Relaxed surfaces of YMnSi (P4/nmm)

Miller indices refer to the conventional cell with roughly a = 4.0 Å, c = 7.2 Å. A slab's termination, or an adsorbate's site, needn't be the most stable one. Unless it was free, the lattice is the bulk crystal's, which may come from another functional.

A (001) slab (4 Mn, 4 Si and 4 Y atoms), relaxed in r2SCAN+rVV10:
12
Lattice="4.0109 0 0 0 4.0109 0 0 0 27.3704" pbc="T T F"
Y 1.003 1.003 7.797
Si 3.008 3.008 8.601
Mn 3.008 1.003 10.126
Mn 1.003 3.008 10.126
Si 1.003 1.003 11.684
Y 3.008 3.008 12.566
Y 1.003 1.003 14.805
Si 3.008 3.008 15.687
Mn 3.008 1.003 17.245
Mn 1.003 3.008 17.245
Si 1.003 1.003 18.77
Y 3.008 3.008 19.573

A (110) slab (16 Mn, 16 Si and 16 Y atoms), relaxed in r2SCAN+rVV10:
48
Lattice="5.6722 0 0 0 14.2682 0 0 0 26.6444" pbc="T T F"
Mn 1.418 0 7.779
Mn 4.254 0 7.777
Si 0 1.797 8.925
Si 2.836 12.471 8.925
Y 2.836 2.621 9.079
Y 0 4.962 9.108
Y 2.836 9.306 9.108
Y 0 11.647 9.079
Si 2.836 5.63 9.162
Si 0 8.638 9.162
Mn 1.418 0 10.373
Mn 4.254 0 10.373
Mn 1.418 7.134 10.588
Mn 4.254 7.134 10.588
Si 2.836 1.575 11.815
Y 0 2.481 11.838
Y 2.836 11.788 11.838
Si 0 12.693 11.815
Y 2.836 4.687 11.963
Si 0 5.56 11.985
Si 2.836 8.708 11.985
Y 0 9.582 11.963
Mn 1.418 0 13.236
Mn 4.254 0 13.236
Mn 1.418 7.134 13.409
Mn 4.254 7.134 13.408
Si 0 1.574 14.66
Y 2.836 2.447 14.681
Y 0 11.821 14.681
Si 2.836 12.694 14.66
Y 0 4.653 14.806
Si 2.836 5.559 14.829
Si 0 8.709 14.829
Y 2.836 9.615 14.806
Mn 1.418 0 16.056
Mn 4.254 0 16.056
Mn 1.418 7.134 16.271
Mn 4.254 7.134 16.272
Si 2.836 1.504 17.482
Y 0 2.172 17.537
Y 2.836 12.096 17.537
Si 0 12.765 17.482
Y 2.836 4.513 17.565
Y 0 9.755 17.565
Si 0 5.337 17.719
Si 2.836 8.932 17.719
Mn 1.418 7.134 18.865
Mn 4.254 7.134 18.868

A (103) slab (10 Mn, 10 Si and 10 Y atoms), relaxed in r2SCAN+rVV10:
30
Lattice="4.0109 0 0 0 13.9885 0 0 0 27.2064" pbc="T T F"
Si 1.003 1.805 7.837
Y 3.008 13.737 8.043
Mn 3.008 2.508 9.055
Si 1.003 12.474 9.839
Y 3.008 10.366 10.09
Mn 1.003 0.953 10.153
Y 1.003 3.928 10.971
Mn 3.008 13.268 11.159
Si 3.008 1.822 11.466
Si 1.003 9.106 11.8
Y 3.008 6.937 11.945
Mn 1.003 11.583 12.184
Mn 3.008 9.879 13.109
Y 1.003 0.54 13.242
Si 1.003 5.636 13.64
Si 3.008 12.371 13.566
Y 3.008 3.479 13.963
Mn 1.003 8.128 14.098
Mn 3.008 6.424 15.023
Y 1.003 11.07 15.261
Si 3.008 8.901 15.407
Si 1.003 2.198 15.738
Mn 1.003 4.739 16.048
Y 3.008 0.091 16.233
Mn 3.008 3.066 17.051
Y 1.003 7.641 17.117
Si 3.008 5.533 17.367
Mn 1.003 1.511 18.149
Y 1.003 4.269 19.163
Si 3.008 2.212 19.366

A (113) slab (12 Mn, 12 Si and 12 Y atoms), relaxed in r2SCAN+rVV10:
36
Lattice="5.6722 0 0 2.8361 11.1035 0 0 0 26.3715" pbc="T T F"
Y 2.836 10.871 7.899
Si 2.836 0.35 8.351
Mn 1.422 2.412 8.63
Mn 4.25 2.412 8.63
Si 2.836 4.47 8.948
Y 5.672 4.937 9.561
Y 5.672 8.779 9.58
Si 2.836 9.339 10.289
Mn 1.445 0.256 10.503
Mn 4.228 0.256 10.503
Si 5.672 2.315 10.804
Y 2.836 6.516 11.158
Y 2.836 2.885 11.454
Si 5.672 7.045 11.908
Mn 4.276 9.133 12.342
Mn 7.069 9.133 12.342
Si 2.836 0.138 12.622
Y 5.672 4.366 13.112
Y 5.672 0.692 13.259
Si 2.836 4.92 13.75
Mn 4.233 7.028 14.03
Mn 7.112 7.028 14.03
Si 2.836 9.116 14.463
Y 2.836 2.174 14.918
Y 5.672 9.646 15.213
Si 5.672 2.743 15.568
Mn 1.445 4.802 15.868
Mn 4.228 4.802 15.868
Si 5.672 6.822 16.083
Y 5.672 0.121 16.811
Y 2.836 7.382 16.792
Si 2.836 0.588 17.424
Mn 1.422 2.646 17.742
Mn 4.25 2.646 17.742
Si 2.836 4.708 18.021
Y 5.672 5.291 18.472

A (213) slab (16 Mn, 16 Si and 16 Y atoms), relaxed in r2SCAN+rVV10:
48
Lattice="8.9686 0 0 -1.7937 8.936 0 0 0 26.4994" pbc="T T F"
Si 6.837 5.09 7.844
Y 0.397 6.502 7.948
Mn -0.245 3.575 7.951
Mn 2.276 3.983 8.633
Y 1.339 1.098 8.737
Si 3.988 2.182 8.897
Si 3.111 6.271 9.136
Y 5.835 7.498 9.189
Mn 4.904 4.528 9.269
Y 6.715 2.196 9.921
Mn 7.678 5.146 10.153
Si 0.444 3.307 10.379
Si -0.45 7.495 10.519
Y 2.255 8.704 10.609
Mn 1.303 5.666 10.786
Y 3.133 3.186 11.542
Mn 4.037 6.214 11.473
Si 5.833 4.419 11.699
Si 4.933 8.546 11.866
Y 0.432 0.855 12.136
Mn 6.726 6.754 12.197
Mn 0.441 7.292 12.912
Y -0.469 4.264 13.012
Si 2.228 5.504 13.156
Si 3.152 0.681 13.343
Y 5.849 1.921 13.487
Mn 3.145 7.829 13.587
Mn 5.829 8.367 14.302
Y 4.948 5.33 14.363
Si 7.622 6.575 14.632
Si 8.516 1.766 14.8
Y 2.247 2.999 14.957
Mn -0.45 8.907 15.026
Mn 4.077 0.519 15.712
Y 1.332 6.417 15.89
Si 4.037 7.625 15.98
Si 4.937 2.877 16.12
Mn 6.671 1.039 16.347
Y 7.634 3.99 16.577
Mn 0.476 1.657 17.231
Y 6.721 7.623 17.31
Si 0.475 8.85 17.363
Si 1.392 4.003 17.602
Y 4.041 5.087 17.762
Mn 3.105 2.203 17.867
Mn 5.627 2.612 18.549
Y 3.19 8.619 18.55
Si 7.512 1.093 18.656

A (102) slab (8 Mn, 8 Si and 8 Y atoms), relaxed in r2SCAN+rVV10:
24
Lattice="4.0109 0 0 0 10.7351 0 0 0 26.9758" pbc="T T F"
Si 1.003 2.864 7.836
Y 3.008 0.888 8.389
Mn 3.008 3.793 8.917
Mn 1.003 2.471 10.271
Si 1.003 10.718 10.405
Y 1.003 5.539 10.581
Y 3.008 8.623 10.976
Si 3.008 3.558 11.415
Mn 3.008 0.992 11.543
Si 1.003 7.689 12.904
Mn 1.003 10.222 12.873
Y 1.003 2.607 13.381
Y 3.008 5.625 13.594
Si 3.008 0.544 14.071
Mn 3.008 8.746 14.102
Mn 1.003 7.241 15.432
Si 1.003 4.674 15.56
Y 1.003 10.345 15.998
Y 3.008 2.693 16.394
Si 3.008 8.25 16.57
Mn 3.008 5.761 16.703
Mn 1.003 4.439 18.058
Y 1.003 7.344 18.586
Si 3.008 5.369 19.138

A (215) slab (20 Mn, 20 Si and 20 Y atoms), relaxed in r2SCAN+rVV10:
60
Lattice="8.9686 0 0 0 11.4599 0 0 0 27.5379" pbc="T T F"
Y 7.566 0.324 7.866
Si 5.054 10.485 7.975
Mn 6.905 8.948 8.505
Y 4.042 1.52 8.933
Si 1.326 0.394 8.956
Mn 0.474 9.488 9.053
Mn 3.116 10.145 9.531
Si 2.192 7.794 9.75
Y 8.525 6.682 9.806
Y 0.451 3.003 9.994
Si 6.732 1.746 10.196
Mn 5.863 10.889 10.268
Mn 8.528 0.11 10.763
Y 4.91 8.019 10.79
Si 7.618 9.207 10.929
Y 5.838 4.41 10.988
Si 3.147 3.125 11.232
Mn 2.21 0.813 11.297
Mn 4.94 1.521 11.915
Si 4.024 10.612 11.941
Y 2.253 5.842 11.998
Y 1.338 9.368 12.097
Si 8.514 4.62 12.218
Mn 7.634 2.262 12.469
Mn 1.324 2.941 12.986
Si 0.44 0.561 13.105
Y 7.609 7.244 13.224
Y 6.717 10.789 13.24
Si 4.913 6.015 13.267
Mn 4.067 3.638 13.515
Mn 6.695 4.324 14.023
Y 3.153 0.718 14.314
Si 5.849 1.947 14.271
Y 4.045 8.633 14.298
Si 1.353 7.401 14.433
Mn 0.47 5.021 14.552
Mn 3.128 5.7 15.069
Si 2.248 3.343 15.321
Y 0.456 10.054 15.441
Y 8.509 2.121 15.54
Mn 5.822 6.441 15.623
Si 6.738 8.81 15.597
Mn 8.552 7.15 16.241
Si 7.615 4.837 16.306
Y 4.924 3.552 16.55
Si 3.144 10.215 16.609
Y 5.851 11.403 16.748
Mn 2.234 7.852 16.775
Si 4.03 6.216 17.342
Mn 4.899 8.533 17.27
Y 1.342 4.96 17.544
Y 2.237 1.28 17.732
Si 8.57 0.169 17.788
Mn 7.646 9.277 18.007
Mn 1.319 9.934 18.484
Y 6.72 6.442 18.605
Si 0.467 7.569 18.582
Mn 3.856 10.474 19.033
Si 5.708 8.938 19.562
Y 3.197 7.638 19.672

A (101) slab (6 Mn, 6 Si and 6 Y atoms), relaxed in r2SCAN+rVV10:
18
Lattice="4.0109 0 0 0 8.1843 0 0 0 25.5796" pbc="T T F"
Si 1.003 4.543 7.841
Mn 3.008 5.627 8.605
Y 3.008 2.657 8.88
Y 1.003 7.745 9.548
Mn 1.003 4.748 10.307
Si 3.008 6.161 11.032
Si 1.003 2.376 11.085
Mn 3.008 3.754 11.926
Y 3.008 0.63 12.396
Y 1.003 5.911 13.184
Mn 1.003 2.786 13.653
Si 1.003 0.379 14.548
Si 3.008 4.165 14.493
Mn 3.008 1.793 15.272
Y 3.008 6.981 16.033
Y 1.003 3.885 16.697
Mn 1.003 0.915 16.976
Si 3.008 1.999 17.738

A (214) slab (18 Mn, 18 Si and 18 Y atoms), relaxed in r2SCAN+rVV10:
54
Lattice="8.9686 0 0 3.5874 10.118 0 0 0 27.0212" pbc="T T F"
Si 8.649 8.387 7.822
Y 11.161 9.683 7.845
Mn 10.48 6.784 8.192
Mn 4.051 7.28 8.794
Y 4.039 0.702 8.999
Si 4.92 9.622 8.977
Y 3.138 4.424 9.291
Si 5.78 5.534 9.31
Mn 6.712 7.895 9.334
Mn 9.459 8.571 10.146
Y 9.43 2.052 10.174
Si 6.737 0.773 10.297
Y 8.496 5.66 10.384
Si 11.207 6.823 10.632
Mn 12.114 9.199 10.718
Mn 5.821 9.878 11.331
Si 3.155 2.126 11.42
Y 5.84 3.381 11.354
Y 4.931 6.875 11.804
Si 7.617 8.126 11.782
Mn 4.921 0.386 11.989
Mn 7.64 1.03 12.619
Si 8.508 3.401 12.634
Y 2.231 4.636 12.71
Y 10.302 8.152 13.094
Si 4.031 9.394 13.092
Mn 1.338 1.659 13.196
Mn 4.043 2.271 13.825
Si 4.937 4.655 13.929
Y 7.635 5.896 13.927
Y 6.737 9.412 14.311
Si 5.842 0.53 14.387
Mn 6.71 2.9 14.402
Mn 9.428 3.545 15.032
Si 10.32 5.923 15.239
Y 4.038 7.174 15.217
Si 2.226 1.804 15.601
Y 8.51 0.55 15.668
Mn 3.147 4.171 15.69
Mn 5.823 4.849 16.302
Si 6.73 7.226 16.389
Y 9.44 8.388 16.638
Si 7.612 3.157 16.724
Y 4.919 1.878 16.847
Mn 8.477 5.477 16.875
Mn 2.256 6.153 17.687
Si 3.188 8.514 17.711
Y 5.83 9.624 17.73
Y 1.341 3.229 18.022
Si 4.049 4.426 18.044
Mn 4.917 6.768 18.226
Mn 7.456 7.264 18.83
Y 6.776 4.366 19.176
Si 9.287 5.663 19.199

A (212) slab (14 Mn, 14 Si and 14 Y atoms), relaxed in r2SCAN+rVV10:
42
Lattice="8.1843 0 0 -1.9656 8.7505 0 0 0 25.7163" pbc="T T F"
Mn 5.653 6.542 7.738
Si 4.615 4.352 7.902
Y -0.395 8.708 8.046
Y 2.657 6.451 8.188
Si -0.017 2.251 8.432
Mn 6.736 0.175 8.486
Mn 5.773 2.613 9.203
Si 4.345 0.488 9.271
Y -0.446 4.943 9.444
Y 2.643 2.936 9.659
Si 6.181 7.385 10.06
Mn 4.754 5.269 10.177
Mn 3.762 7.722 10.83
Si 2.364 5.58 10.924
Y -0.288 1.311 11.207
Y 0.664 7.952 11.357
Mn 4.747 1.512 11.608
Si 6.114 3.662 11.57
Si 2.419 1.935 12.541
Mn 3.771 4.083 12.456
Y 5.916 6.374 12.807
Y 0.623 4.287 12.908
Si 4.121 8.725 13.175
Mn 2.769 6.577 13.26
Mn 3.758 0.397 14.107
Si 0.426 6.998 14.146
Y 5.876 2.708 14.358
Y 0.609 0.598 14.508
Si 4.176 5.08 14.792
Mn 2.778 2.938 14.886
Mn 1.786 5.391 15.538
Si 0.359 3.276 15.655
Y 3.896 7.724 16.056
Y -1.198 5.717 16.271
Si 4.16 1.421 16.444
Mn 0.767 8.047 16.512
Mn 1.769 1.733 17.228
Si -1.627 8.409 17.283
Y 3.884 4.209 17.527
Y 6.935 1.952 17.669
Si 1.924 6.307 17.813
Mn 0.889 4.116 17.977

A (313) slab (20 Mn, 20 Si and 20 Y atoms, net moment 1.1 μB), relaxed in r2SCAN+rVV10:
60
Lattice="8.1843 0 0 -1.9656 12.5302 0 0 0 26.85" pbc="T T F"
Si 4.643 0.187 7.807
Mn 5.671 2.373 7.946
Y 2.638 2.174 8.404
Y -0.385 4.462 8.525
Mn 4.767 4.605 8.993
Si 2.618 8.795 8.953
Mn 3.673 10.947 9.099
Si 6.188 6.673 9.199
Y 0.714 11.029 9.361
Y 7.747 0.59 9.456
Si 2.377 4.816 9.821
Mn 3.797 6.93 10.016
Mn 4.774 0.798 10.218
Si 6.189 2.905 10.377
Y 0.675 7.222 10.494
Y 5.769 9.231 10.515
Si 2.388 0.981 10.996
Mn 3.767 3.138 11.185
Mn 2.782 9.478 11.296
Si 4.2 11.591 11.449
Y 0.669 3.29 11.725
Y 5.924 5.413 11.837
Si 0.396 9.713 12.054
Mn 2.778 5.563 12.251
Mn 1.813 11.826 12.32
Si 4.141 7.709 12.48
Y -1.339 11.981 12.787
Y 5.92 1.553 12.984
Si 0.455 5.864 13.23
Mn 2.775 1.683 13.437
Mn 1.794 8.023 13.413
Si 4.117 3.841 13.623
Y 6.841 8.15 13.862
Y 3.95 10.253 14.057
Si 0.427 1.996 14.368
Mn 0.802 10.402 14.526
Mn 1.791 4.141 14.595
Si 2.207 12.525 14.788
Y 6.831 4.295 15.014
Y 3.904 6.414 15.123
Si -1.588 10.644 15.406
Mn 1.787 0.226 15.549
Mn 0.812 6.573 15.671
Si 2.202 8.727 15.865
Y 6.991 0.472 16.336
Y 3.894 2.477 16.355
Si 6.571 6.809 16.476
Mn -0.186 8.91 16.641
Mn 0.768 2.77 16.832
Si 2.19 4.877 17.032
Y 4.985 9.104 17.343
Y 1.891 11.238 17.472
Si 6.558 3.028 17.648
Mn -1.073 11.267 17.767
Si 1.934 0.903 17.896
Mn -0.205 5.092 17.859
Y 4.966 5.243 18.319
Y 1.936 7.486 18.45
Mn -1.086 7.358 18.907
Si 0.004 9.522 19.045

A (112) slab (10 Mn, 10 Si and 10 Y atoms), relaxed in r2SCAN+rVV10:
30
Lattice="5.6722 0 0 0 9.1142 0 0 0 25.0319" pbc="T T F"
Y 0 1.118 7.78
Si 2.836 5.953 7.987
Mn 1.425 3.873 8.071
Mn 4.247 3.873 8.071
Si 2.836 1.825 8.235
Y 0 6.517 8.511
Y 2.836 8.361 9.763
Si 0 4.152 10.216
Mn 1.419 2.029 10.331
Mn 4.254 2.029 10.331
Si 0 9.032 10.383
Y 2.836 4.836 10.745
Y 0 6.61 12.08
Si 2.836 2.389 12.428
Mn 1.415 0.289 12.516
Mn 4.257 0.289 12.516
Si 2.836 7.303 12.604
Y 0 3.082 12.952
Y 2.836 4.856 14.287
Si 0 0.661 14.648
Mn 1.419 7.663 14.7
Mn 4.254 7.663 14.7
Si 0 5.541 14.816
Y 2.836 1.331 15.269
Y 0 3.175 16.521
Si 2.836 7.867 16.797
Si 2.836 3.74 17.045
Mn 1.425 5.819 16.961
Mn 4.247 5.819 16.961
Y 0 8.574 17.252

A (312) slab (18 Mn, 18 Si and 18 Y atoms), relaxed in r2SCAN+rVV10:
54
Lattice="9.1142 0 0 2.0541 10.5368 0 0 0 26.0554" pbc="T T F"
Mn 8.339 2.31 7.811
Si 8.386 4.743 7.831
Y 9.223 10.03 8.015
Y 1.813 3.643 8.627
Si 2.473 8.624 8.812
Mn 0.833 0.549 8.89
Mn 6.57 5.879 8.949
Si 6.839 8.337 8.988
Y 5.542 2.904 9.05
Y 9.311 6.934 9.741
Mn 4.692 9.29 9.914
Si 2.992 1.294 10.01
Si 7.769 1.379 10.099
Mn 8.209 3.918 10.165
Y 3.733 6.349 10.163
Y 7.435 10.334 11.051
Mn 0.857 2.132 11.199
Si 6.073 4.835 11.198
Mn 6.492 7.357 11.248
Si 1.25 4.654 11.277
Y 1.888 9.657 11.513
Y 3.684 3.237 12.169
Si 4.398 8.282 12.324
Mn 2.632 0.29 12.369
Mn 8.224 5.489 12.43
Si 8.58 7.997 12.51
Y 7.146 2.527 12.717
Y 1.967 6.634 13.337
Si 0.532 1.163 13.544
Mn 0.889 3.671 13.624
Si 4.715 0.878 13.73
Mn 6.48 8.87 13.685
Y 5.428 5.923 13.885
Y 9.278 10.04 14.54
Mn 2.621 1.803 14.806
Si 7.862 4.507 14.776
Si 3.039 4.325 14.856
Mn 8.255 7.028 14.854
Y 3.732 9.363 15.003
Y 5.379 2.811 15.89
Mn 10.018 5.242 15.889
Si 10.458 7.781 15.955
Si 6.12 7.866 16.044
Mn 6.474 10.407 16.14
Y 8.916 2.226 16.312
Y 3.57 6.257 17.004
Si 2.274 0.823 17.066
Mn 2.542 3.281 17.105
Si 6.639 0.537 17.242
Mn 8.279 8.611 17.163
Y 7.298 5.517 17.427
Y 1.943 9.667 18.039
Si 9.84 4.418 18.223
Mn 9.886 6.85 18.243

A (302) slab (18 Mn, 18 Si and 18 Y atoms), relaxed in r2SCAN+rVV10:
54
Lattice="4.0109 0 0 0 22.8562 0 0 0 27.0435" pbc="T T F"
Si 1.003 5.111 7.842
Y 3.008 11.558 8.047
Mn 3.008 6.297 8.431
Y 1.003 8.556 9.048
Mn 1.003 13.718 9.012
Si 1.003 19.867 9.013
Y 3.008 3.409 9.159
Si 3.008 15.081 9.415
Mn 3.008 21.052 9.621
Si 1.003 11.457 10.148
Mn 1.003 5.684 10.249
Y 3.008 18.083 10.205
Y 1.003 0.45 10.264
Mn 3.008 12.96 10.731
Si 3.008 7.19 10.757
Si 1.003 3.455 11.387
Mn 1.003 20.441 11.417
Y 1.003 15.296 11.556
Y 3.008 10.003 11.741
Si 3.008 21.946 11.947
Mn 3.008 4.942 12.015
Si 1.003 18.208 12.528
Mn 1.003 12.29 12.562
Y 3.008 1.907 12.931
Y 1.003 7.243 12.921
Si 3.008 13.752 13.117
Mn 3.008 19.688 13.163
Mn 1.003 4.219 13.88
Si 1.003 10.155 13.924
Y 3.008 16.664 14.122
Y 1.003 21.999 14.111
Si 3.008 5.698 14.514
Mn 3.008 11.617 14.479
Mn 1.003 18.965 15.027
Si 1.003 1.96 15.095
Y 1.003 13.904 15.3
Y 3.008 8.611 15.485
Mn 3.008 3.465 15.625
Si 3.008 20.452 15.656
Mn 1.003 10.947 16.31
Si 1.003 16.717 16.286
Y 3.008 0.599 16.778
Y 1.003 5.823 16.838
Mn 3.008 18.222 16.793
Si 3.008 12.449 16.892
Mn 1.003 2.854 17.421
Si 1.003 8.827 17.626
Y 1.003 20.498 17.883
Si 3.008 4.04 18.029
Mn 3.008 10.189 18.028
Y 3.008 15.35 17.994
Mn 1.003 17.609 18.611
Y 1.003 12.35 18.993
Si 3.008 18.795 19.201

A (203) slab (14 Mn, 14 Si and 14 Y atoms), relaxed in r2SCAN+rVV10 with the first 22 atoms held:
42
Lattice="4.0109 0 0 0 18.6645 0 0 0 28.0561" pbc="T T F"
Mn 3.008 2.222 11.728
Mn 1.003 11.554 11.728
Y 3.008 17.706 11.67
Y 1.003 14.733 11.787
Si 1.003 9.061 12.249
Si 3.008 12.754 12.741
Y 3.008 7.081 13.203
Mn 1.003 0.929 13.262
Y 1.003 4.108 13.32
Mn 3.008 10.261 13.262
Si 1.003 17.1 13.782
Si 3.008 2.129 14.274
Y 3.008 15.121 14.736
Mn 1.003 8.968 14.795
Mn 3.008 18.3 14.795
Y 1.003 12.148 14.853
Si 1.003 6.475 15.315
Si 3.008 10.169 15.807
Y 3.008 4.496 16.27
Mn 3.008 7.675 16.328
Mn 1.003 17.008 16.328
Y 1.003 1.523 16.386
Si 1.003 3.554 7.822
Y 3.008 1.676 8.627
Mn 3.008 4.632 8.763
Si 1.003 11.703 9.273
Y 3.008 9.729 10.078
Y 1.003 6.593 10.205
Mn 3.008 12.747 10.225
Mn 1.003 3.503 10.287
Si 1.003 1.039 10.752
Si 3.008 4.759 11.265
Si 1.003 14.471 16.791
Si 3.008 18.19 17.304
Mn 1.003 6.482 17.832
Mn 3.008 15.726 17.769
Y 3.008 12.636 17.851
Y 1.003 9.5 17.978
Si 3.008 7.526 18.783
Mn 1.003 14.597 19.292
Y 1.003 17.553 19.429
Si 3.008 15.674 20.234

A (201) slab (12 Mn, 12 Si and 12 Y atoms), relaxed in r2SCAN+rVV10:
36
Lattice="4.0109 0 0 0 14.8212 0 0 0 26.2889" pbc="T T F"
Y 3.008 3.88 7.72
Si 1.003 12.217 8.01
Mn 1.003 6.109 8.518
Mn 3.008 13.455 8.511
Si 3.008 7.498 8.815
Y 1.003 0.961 8.954
Y 3.008 10.551 9.361
Si 1.003 3.941 9.822
Mn 3.008 5.484 10.288
Mn 1.003 12.999 10.356
Si 3.008 14.547 10.753
Y 1.003 7.883 10.932
Y 3.008 2.609 11.52
Si 1.003 10.87 11.671
Mn 1.003 4.958 12.163
Mn 3.008 12.399 12.175
Si 3.008 6.462 12.604
Y 1.003 14.765 12.904
Y 3.008 9.451 13.383
Si 1.003 2.933 13.684
Mn 3.008 4.436 14.124
Mn 1.003 11.816 14.113
Si 3.008 13.345 14.617
Y 1.003 6.786 14.768
Y 3.008 1.511 15.356
Si 1.003 9.669 15.535
Mn 3.008 11.217 15.932
Mn 1.003 3.91 15.999
Si 3.008 5.454 16.465
Y 1.003 13.665 16.927
Y 3.008 8.434 17.334
Si 1.003 1.896 17.472
Mn 3.008 3.286 17.769
Mn 1.003 10.761 17.777
Si 3.008 11.999 18.278
Y 1.003 5.515 18.568

A (301) slab (16 Mn, 16 Si and 16 Y atoms), relaxed in r2SCAN+rVV10:
48
Lattice="4.0109 0 0 0 21.7749 0 0 0 25.7341" pbc="T T F"
Si 1.003 5.59 7.736
Mn 3.008 6.87 8.155
Y 3.008 18.974 8.179
Y 1.003 9.197 8.414
Mn 1.003 21.279 8.776
Si 3.008 0.918 8.945
Si 1.003 12.254 9.026
Y 3.008 4.035 9.209
Mn 3.008 13.688 9.323
Y 1.003 16.215 9.661
Mn 1.003 6.556 10.007
Si 3.008 8.147 10.295
Si 1.003 19.229 10.272
Mn 3.008 20.809 10.586
Y 3.008 11.064 10.838
Y 1.003 1.493 11.012
Mn 1.003 13.478 11.227
Si 1.003 4.551 11.492
Si 3.008 15.054 11.486
Mn 3.008 6.118 11.879
Y 3.008 18.043 12.075
Y 1.003 8.528 12.425
Mn 1.003 20.439 12.521
Si 3.008 0.206 12.79
Si 1.003 11.602 12.942
Mn 3.008 13.144 13.21
Y 3.008 3.281 13.307
Y 1.003 15.54 13.656
Mn 1.003 5.69 13.854
Si 3.008 7.257 14.241
Si 1.003 18.529 14.245
Mn 3.008 20.105 14.505
Y 3.008 10.316 14.72
Y 1.003 0.744 14.894
Mn 1.003 12.774 15.146
Si 1.003 3.661 15.437
Si 3.008 14.354 15.459
Mn 3.008 5.252 15.726
Y 3.008 17.368 16.07
Mn 1.003 19.895 16.409
Y 1.003 7.774 16.523
Si 3.008 21.329 16.705
Si 1.003 10.891 16.787
Mn 3.008 12.304 16.956
Y 3.008 2.61 17.318
Mn 1.003 4.938 17.578
Y 1.003 14.61 17.552
Si 3.008 6.219 17.996

A (312) slab (18 Mn, 18 Si and 18 Y atoms), relaxed in r2SCAN+rVV10:
54
Lattice="9.1142 0 0 2.0541 10.5368 0 0 0 25.3191" pbc="T T F"
Y 7.126 10.251 7.791
Mn 1.08 1.968 8.01
Si 6.068 4.784 8.028
Mn 6.421 7.196 8.01
Si 1.061 4.408 8.084
Y 1.938 9.701 8.207
Y 3.677 3.318 8.784
Mn 8.209 5.508 9.044
Si 8.577 8.056 9.05
Si 4.416 8.349 8.951
Mn 2.584 0.296 9.195
Y 7.314 2.548 9.176
Y 1.918 6.56 9.923
Si 4.761 0.943 10.306
Si 0.448 1.05 10.305
Mn 6.47 8.92 10.337
Mn 0.882 3.574 10.386
Y 5.432 5.959 10.609
Y 9.234 10.032 11.222
Si 7.902 4.52 11.408
Mn 8.226 7.045 11.417
Mn 2.622 1.779 11.455
Si 3.006 4.303 11.523
Y 3.647 9.285 11.683
Y 5.474 2.883 12.381
Mn 10.012 5.152 12.666
Si 10.334 7.669 12.659
Si 6.127 7.943 12.658
Mn 6.45 10.46 12.652
Y 8.933 2.192 12.937
Y 3.701 6.327 13.634
Si 2.287 0.771 13.795
Si 6.505 0.554 13.91
Mn 2.671 3.296 13.863
Mn 8.236 8.566 13.901
Y 7.228 5.579 14.095
Y 1.915 9.652 14.708
Mn 4.411 1.5 14.932
Si 4.845 4.025 15.013
Si 9.646 4.132 15.012
Mn 9.992 6.691 14.98
Y 5.43 9.051 15.395
Y 7.093 2.527 16.142
Mn 2.709 4.778 16.122
Si 7.885 7.555 16.268
Mn 8.252 10.104 16.273
Si 2.932 7.262 16.367
Y 1.616 1.757 16.534
Y 5.409 5.91 17.11
Si 4.232 0.666 17.233
Si 8.34 0.291 17.29
Mn 4.212 3.106 17.308
Mn 10.041 8.415 17.307
Y 9.336 5.361 17.527
